Relaxed surfaces of MnCoB (Fmmm)

Miller indices refer to the conventional cell with roughly a = 4.2 Å, b = 7.1 Å, c = 7.2 Å. A slab's termination, or an adsorbate's site, needn't be the most stable one. Unless it was free, the lattice is the bulk crystal's, which may come from another functional.

A (001) slab (6 B, 6 Co and 6 Mn atoms, net moment 9.7 μB), relaxed in r2SCAN with the first 6 atoms held:
18
Lattice="4.1342 0 0 -2.004 3.616 0 0 0 24.0396" pbc="T T F"
Mn 2.1 1.198 10.795
Mn 0.1 2.377 10.795
Co 0 0 11.999
B 2.032 0.021 12.622
B 3.097 1.829 12.622
Co 1.065 1.808 13.245
Mn -0.848 2.935 6.893
Mn 3.242 0.526 7.258
Co 1.191 1.734 8.282
B -0.946 1.907 8.956
B 0.004 3.519 8.956
Co 4.125 0.006 9.608
Mn -0.974 3.009 14.419
Mn 3.166 0.57 14.47
Co 1.141 1.763 15.681
B -0.936 1.948 16.233
B -0.028 3.49 16.233
Co 3.99 0.085 16.76

A (113) slab (12 B, 12 Co and 12 Mn atoms, net moment 18.8 μB), relaxed in r2SCAN with the first 12 atoms held:
36
Lattice="4.1342 0 0 0.9389 6.5404 0 0 0 25.3932" pbc="T T F"
B 3.167 1.581 11.181
Mn 0.966 4.556 11.38
Co 1.065 1.912 11.709
Co 3.069 6.257 11.686
Mn 3.099 3.579 12.038
B 0.098 0.082 12.191
B 2.102 5.122 13.202
Mn 3.096 1.557 13.4
Co 1.065 3.258 13.707
Co 4.134 5.454 13.73
Mn 1.095 0.58 14.059
B 3.167 3.623 14.212
B 1.993 0.975 7.244
Mn 4.071 4.173 7.242
Co 4.096 1.431 7.61
Co 1.95 5.761 7.759
B 4.002 6.252 7.786
Mn 2.036 3.029 7.888
B 1.104 4.448 9.212
Mn 2.041 1.022 9.37
Co 4.117 2.69 9.643
Co 3.1 4.896 9.677
Mn 0.016 0.014 9.969
B 2.073 3.077 10.175
B 4.236 2.086 15.243
Mn 2.085 5.129 15.46
Co 3.145 0.236 15.77
Co 2.148 2.464 15.781
Mn 4.193 4.103 16.013
B 1.059 0.703 16.151
Mn 4.262 2.152 17.53
B 3.266 5.48 17.47
Co 1.181 5.986 17.634
Co 2.191 3.744 17.753
B 4.329 4.221 18.054
Mn 2.216 1.004 18.234

A (111) slab (8 B, 8 Co and 8 Mn atoms, net moment 13.4 μB), relaxed in r2SCAN with the first 10 atoms held:
24
Lattice="4.1342 0 0 -1.0651 4.0774 0 0 0 26.188" pbc="T T F"
B 0.098 0.044 10.627
Co 2.13 0.593 10.921
Co 2.13 2.752 11.989
B 0.098 3.319 12.247
Mn 0.027 1.123 12.566
Mn 2.16 0.6 13.622
B 1.163 2.518 13.868
Co 3.195 3.067 14.162
Co 0.126 1.148 15.23
B 2.228 1.716 15.488
Mn 2.121 3.72 6.994
B 2.137 1.523 7.558
Co 0 2.095 7.779
Co 1.112 0.195 8.728
B 3.166 0.801 9.051
Mn 2.061 2.716 9.316
Mn 0.051 2.207 10.394
Mn 1.097 3.598 15.804
Mn 3.232 3.065 16.85
B 3.31 0.917 17.122
Co 1.191 1.49 17.453
Co 1.182 3.678 18.443
B 0.127 0.123 18.571
Mn 3.216 2.022 19.124

A (131) slab (12 B, 12 Co and 12 Mn atoms, net moment 18.1 μB), relaxed in r2SCAN with the first 12 atoms held:
36
Lattice="4.2143 0 0 -1.0797 6.5186 0 0 0 25.2184" pbc="T T F"
B 1.062 3.32 11.118
Co -1.044 6.342 11.321
Mn 2.125 1.501 11.66
Mn 3.169 3.703 11.705
Co 1.044 5.337 11.976
B 0.017 1.796 12.112
B 3.187 0.272 13.106
Co 1.08 3.294 13.31
Mn 3.169 4.972 13.649
Mn 1.08 0.655 13.693
Co 3.169 2.289 13.965
B 1.062 5.266 14.101
B 2.076 3.024 7.356
Mn -0.023 3.541 7.393
Mn 3.211 1.094 7.524
Co -0.038 6.139 7.567
B 1.132 1.693 7.847
Co 2.046 4.951 8.016
B 3.05 6.287 9.257
Co 2.144 2.903 9.411
Mn 2.052 0.304 9.64
Mn -0.002 4.504 9.606
Co 0.009 1.855 9.955
B 2.1 4.897 10.12
B 0 3.765 15.117
Co 3.186 0.273 15.367
Mn 1.112 1.889 15.647
Mn 2.114 4.15 15.715
Co 0.002 5.771 15.909
B 3.286 2.343 16.04
Co 0.035 3.736 17.292
B 2.061 0.543 17.422
Mn -0.021 1.126 17.739
Co 2.178 2.613 17.769
Mn 2.145 5.227 17.904
B 0.041 5.721 17.95

A (101) slab (12 B, 12 Co and 12 Mn atoms, net moment 18.6 μB), relaxed in r2SCAN:
36
Lattice="4.2143 0 0 0 7.1241 0 0 0 24.5783" pbc="T T F"
Co 1.995 7.109 7.358
Mn 3.091 2.294 7.629
Mn 3.107 4.813 7.58
B 0.968 1.662 7.917
B 0.94 5.445 7.9
Co 4.086 7.119 8.388
Co 1.035 3.568 8.768
B 0.017 1.762 9.54
Mn 2.131 1.216 9.621
B 0.03 5.331 9.555
Mn 2.14 5.99 9.592
Co 3.164 3.585 10.105
Co 0.042 0.029 10.81
B 3.18 1.759 11.411
Mn 1.068 2.456 11.374
Mn 1.071 4.764 11.357
B 3.202 5.308 11.385
Co 2.128 0.001 12.009
Co 3.201 3.563 12.569
Mn 0.043 1.202 13.221
B 2.127 1.746 13.194
B 2.148 5.321 13.167
Mn 0.047 6.018 13.204
Co 1.073 3.591 13.768
Co 2.165 0.023 14.473
B 1.085 1.769 15.023
Mn 3.189 2.428 14.986
Mn 3.197 4.778 14.957
B 1.098 5.324 15.038
Co 0.079 0.006 15.81
Co 1.243 3.557 16.19
B 0.174 1.883 16.678
B 0.146 5.224 16.661
Mn 2.238 5.856 16.949
Mn 2.221 1.251 16.998
Co 3.334 3.547 17.22

A (100) slab (20 B, 20 Co and 20 Mn atoms, net moment 33.7 μB), relaxed in r2SCAN:
60
Lattice="7.1241 0 0 0 7.3094 0 0 0 24.772" pbc="T T F"
B 2.567 1.832 7.477
B 2.567 5.498 7.477
Mn 6.696 0.01 7.971
Mn 5.696 3.665 7.962
Mn 2.057 0.01 8.138
Mn 3.188 3.665 8.082
Co 4.346 1.259 8.219
Co 0.844 2.431 8.238
Co 0.844 4.899 8.238
Co 4.346 6.071 8.219
B 6.168 1.779 9.25
B 2.611 1.852 9.313
B 2.611 5.478 9.313
B 6.168 5.55 9.25
Mn 5.595 0.01 10.231
Mn 6.833 3.665 10.23
Mn 3.292 0.01 10.291
Co 0.857 1.179 10.289
Co 4.436 2.493 10.269
Mn 2.029 3.665 10.274
Co 4.436 4.837 10.269
Co 0.857 6.151 10.289
B 6.173 1.791 11.197
B 2.605 1.884 11.245
B 2.605 5.445 11.245
B 6.173 5.538 11.197
Mn 2.045 0.01 12.374
Mn 6.798 0.01 12.374
Co 4.419 1.246 12.374
Co 0.839 2.441 12.374
Mn 3.264 3.665 12.374
Mn 5.622 3.665 12.374
Co 0.839 4.889 12.374
Co 4.419 6.083 12.374
B 2.605 1.884 13.503
B 2.605 5.445 13.503
B 6.173 1.791 13.55
B 6.173 5.538 13.55
Mn 3.292 0.01 14.457
Mn 5.595 0.01 14.517
Co 0.857 1.179 14.459
Co 4.436 2.493 14.478
Mn 2.029 3.665 14.474
Mn 6.833 3.665 14.518
Co 4.436 4.837 14.478
Co 0.857 6.151 14.459
B 2.611 1.852 15.435
B 2.611 5.478 15.435
B 6.168 1.779 15.497
B 6.168 5.55 15.497
Co 4.346 1.259 16.529
Co 0.844 2.431 16.509
Co 0.844 4.899 16.509
Co 4.346 6.071 16.529
Mn 2.057 0.01 16.61
Mn 3.188 3.665 16.666
Mn 6.696 0.01 16.776
Mn 5.696 3.665 16.785
B 2.567 1.832 17.27
B 2.567 5.498 17.27

A (103) slab (20 B, 20 Co and 20 Mn atoms, net moment 28.4 μB), relaxed in r2SCAN:
60
Lattice="7.1241 0 0 0 7.2792 0 0 0 23.7859" pbc="T T F"
Mn 5.031 0.138 7.048
Mn 0.392 0.125 7.137
B 0.848 3.645 7.232
Co 6.286 4.892 7.229
Co 6.328 2.463 7.301
B 4.668 3.645 7.283
B 1.147 2.04 7.811
B 4.409 2.044 7.959
Co 2.743 3.197 8.087
Mn 1.562 5.478 8.126
Mn 3.935 5.479 8.09
Co 2.719 0.711 8.26
Co 6.3 6.077 9.231
Co 6.248 1.227 9.276
Mn 0.29 3.68 9.319
Mn 5.083 3.671 9.33
B 0.971 7.185 9.314
B 4.501 7.178 9.353
Mn 3.885 1.826 10.217
Mn 1.529 1.86 10.238
Co 2.695 4.276 10.271
B 0.951 5.512 10.341
B 4.52 5.509 10.295
Co 2.71 6.704 10.332
Mn 5.075 0.027 11.377
Mn 0.271 0.066 11.364
Co 6.306 2.461 11.392
B 0.967 3.718 11.419
B 4.516 3.651 11.358
Co 6.245 4.895 11.393
Co 2.683 0.65 12.393
B 4.529 1.827 12.367
B 0.954 1.894 12.428
Co 2.744 3.084 12.394
Mn 1.513 5.518 12.409
Mn 3.833 5.479 12.422
B 4.513 0.033 13.444
B 0.958 0.036 13.49
Co 6.257 1.269 13.515
Mn 5.091 3.685 13.548
Co 6.272 6.12 13.454
Mn 0.323 3.719 13.569
B 0.939 5.646 14.433
Mn 1.521 1.874 14.455
Mn 3.852 1.865 14.467
Co 2.686 4.318 14.51
B 4.533 5.64 14.472
Co 2.738 6.748 14.555
Co 6.281 4.835 15.526
Mn 0.373 0.066 15.696
Mn 5.124 0.068 15.66
Co 6.305 2.348 15.699
B 0.847 3.501 15.827
B 4.709 3.505 15.975
B 1.106 1.9 16.503
Co 2.766 3.082 16.485
Co 2.724 0.653 16.556
B 4.41 1.9 16.554
Mn 3.954 5.42 16.649
Mn 1.469 5.407 16.738

A (110) slab (12 B, 12 Co and 12 Mn atoms, net moment 20.7 μB), relaxed in r2SCAN with the first 14 atoms held:
36
Lattice="4.1342 0 0 0 7.3094 0 0 0 24.4984" pbc="T T F"
Mn 2.16 3.655 10.126
Mn 1.092 0 10.756
B 2.228 1.827 11.304
Co 0.126 2.45 11.325
Co 0.126 4.859 11.325
B 2.228 5.482 11.304
Mn 3.225 0 11.934
Mn 2.157 3.655 12.564
Co 1.191 1.204 13.133
B 3.293 1.827 13.112
B 3.293 5.482 13.112
Co 1.191 6.105 13.133
Mn 0.156 3.655 13.742
Mn 3.222 0 14.372
Mn 3.133 0 7.052
B 0.144 1.762 7.837
Co 2.153 2.413 7.779
Co 2.153 4.896 7.779
B 0.144 5.548 7.837
Mn 1.118 0 8.325
Mn 0.019 3.655 8.717
B 1.111 1.83 9.475
B 1.111 5.479 9.475
Co 3.172 1.191 9.562
Co 3.172 6.118 9.562
Co 2.258 2.444 14.907
Co 2.258 4.865 14.907
B 0.251 1.818 14.952
B 0.251 5.492 14.952
Mn 1.234 0 15.681
Mn 0.141 3.655 16.183
B 1.206 1.798 16.639
B 1.206 5.512 16.639
Co 3.31 1.361 16.686
Co 3.31 5.949 16.686
Mn 2.228 3.655 17.5

A (010) slab (12 B, 12 Co and 12 Mn atoms, net moment 18.3 μB), relaxed in r2SCAN with the first 14 atoms held:
36
Lattice="4.2143 0 0 -0.0348 7.2791 0 0 0 24.9661" pbc="T T F"
Mn 1.045 1.82 10.702
Mn 3.135 5.459 10.702
Co 3.17 0.6 11.823
Co 3.134 3.04 11.823
Co 1.045 4.239 11.823
Co 1.01 6.679 11.823
Mn 1.045 1.82 13.024
Mn 3.135 5.459 13.024
B 2.107 0 13.563
B 3.152 1.82 13.563
B -0.017 3.64 13.563
B 1.027 5.459 13.563
Mn 0 0 14.264
Mn 2.09 3.64 14.264
Mn 4.213 0 7.106
Co 2.102 1.189 8.416
Co 0.002 2.389 8.432
Co 4.177 4.894 8.434
Co 2.079 6.087 8.403
Mn 2.089 3.641 9.107
Mn 4.209 0.001 9.44
B -0.017 3.641 10.036
B 3.143 1.844 10.058
B 1.038 5.45 10.057
B 2.061 7.269 10.064
Co 2.095 1.229 15.288
Co 0.004 2.412 15.305
Co 4.147 4.855 15.363
Co 2.067 6.097 15.374
Mn 0.253 0.298 16.726
B 2.957 1.842 16.956
B 3.686 3.381 16.96
Mn 1.604 3.763 16.963
B 2.398 0.134 17.161
B 1.447 6.002 17.445
Mn 3.519 5.447 17.708

A (101) slab (36 B, 36 Co and 36 Mn atoms, net moment 55.6 μB), relaxed in r2SCAN:
108
Lattice="4.2143 0 0 0 21.3722 0 0 0 24.5783" pbc="T T F"
Co 1.995 0.839 7.352
Co 1.995 7.964 7.352
Co 1.995 15.088 7.352
Mn 3.093 3.147 7.623
Mn 3.108 5.667 7.573
Mn 3.093 10.271 7.623
Mn 3.108 12.791 7.573
Mn 3.093 17.395 7.623
Mn 3.108 19.915 7.573
B 0.969 2.516 7.912
B 0.942 6.299 7.894
B 0.969 9.64 7.912
B 0.942 13.423 7.894
B 0.969 16.764 7.912
B 0.942 20.547 7.894
Co 4.087 0.847 8.381
Co 4.087 7.971 8.381
Co 4.087 15.095 8.381
Co 1.038 4.421 8.762
Co 1.038 11.545 8.762
Co 1.038 18.669 8.762
B 0.02 2.614 9.533
B 0.032 6.183 9.548
B 0.02 9.738 9.533
B 0.032 13.307 9.548
B 0.02 16.862 9.533
B 0.032 20.431 9.548
Mn 2.134 2.069 9.616
Mn 2.142 6.842 9.585
Mn 2.134 9.193 9.616
Mn 2.142 13.967 9.585
Mn 2.134 16.317 9.616
Mn 2.142 21.091 9.585
Co 3.168 4.437 10.099
Co 3.168 11.561 10.099
Co 3.168 18.685 10.099
Co 0.046 0.883 10.802
Co 0.046 8.008 10.802
Co 0.046 15.132 10.802
B 3.185 2.612 11.404
Mn 1.071 3.308 11.368
Mn 1.077 5.616 11.351
B 3.208 6.16 11.377
B 3.185 9.736 11.404
Mn 1.071 10.432 11.368
Mn 1.077 12.74 11.351
B 3.208 13.284 11.377
B 3.185 16.86 11.404
Mn 1.071 17.557 11.368
Mn 1.077 19.864 11.351
B 3.208 20.408 11.377
Co 2.133 0.853 12.002
Co 2.133 7.977 12.002
Co 2.133 15.101 12.002
Co 3.204 4.415 12.562
Co 3.204 11.539 12.562
Co 3.204 18.663 12.562
Mn 0.046 2.054 13.214
B 2.13 2.598 13.188
B 2.152 6.174 13.161
Mn 0.052 6.87 13.197
Mn 0.046 9.178 13.214
B 2.13 9.722 13.188
B 2.152 13.298 13.161
Mn 0.052 13.994 13.197
Mn 0.046 16.302 13.214
B 2.13 16.846 13.188
B 2.152 20.422 13.161
Mn 0.052 21.119 13.197
Co 1.077 4.445 13.763
Co 1.077 11.57 13.763
Co 1.077 18.694 13.763
Co 2.169 0.875 14.466
Co 2.169 7.999 14.466
Co 2.169 15.123 14.466
Mn 3.203 5.631 14.949
Mn 3.203 12.755 14.949
Mn 3.203 19.879 14.949
B 1.091 2.621 15.017
Mn 3.195 3.28 14.979
B 1.103 6.176 15.032
B 1.091 9.745 15.017
Mn 3.195 10.405 14.979
B 1.103 13.3 15.032
B 1.091 16.869 15.017
Mn 3.195 17.529 14.979
B 1.103 20.424 15.032
Co 0.085 0.859 15.803
Co 0.085 7.983 15.803
Co 0.085 15.107 15.803
Co 1.251 4.409 16.184
Co 1.251 11.533 16.184
Co 1.251 18.657 16.184
B 0.181 2.737 16.671
B 0.154 6.078 16.653
B 0.181 9.861 16.671
B 0.154 13.202 16.653
B 0.181 16.985 16.671
B 0.154 20.326 16.653
Mn 2.245 6.709 16.942
Mn 2.245 13.833 16.942
Mn 2.245 20.957 16.942
Mn 2.229 2.105 16.992
Mn 2.229 9.229 16.992
Mn 2.229 16.353 16.992
Co 3.342 4.401 17.213
Co 3.342 11.526 17.213
Co 3.342 18.65 17.213
